Relaxed surfaces of LiErTe2 (P-421m)

Miller indices refer to the conventional cell with roughly a = 7.1 Å, c = 4.5 Å. A slab's termination, or an adsorbate's site, needn't be the most stable one. Unless it was free, the lattice is the bulk crystal's, which may come from another functional.

A (001) slab with NH3 added as an adsorbate (Er4H3Li4NTe8), relaxed in r2SCAN with the first 8 atoms held:
20
Lattice="7.2863 0 0 0 7.2863 0 0 0 21.9472" pbc="T T F"
Te 5.741 2.098 6.374
Te 1.546 5.189 6.374
Er 3.643 0 6.68
Li 0 0 7.442
Li 3.643 3.643 7.442
Te 2.164 1.479 8.618
Er 0 3.643 8.601
Te 5.122 5.808 8.618
Te 1.56 5.193 10.731
Te 5.792 2.16 10.836
Er 3.684 0.038 11.043
Li 7.277 0.053 11.922
Li 3.695 3.642 11.951
Er 0.124 3.771 12.765
Te 2.09 1.526 13.175
Te 5.184 5.745 13.166
H 1.564 5.846 14.26
N 1.232 4.942 14.603
H 2.054 4.453 14.948
H 0.64 5.155 15.4
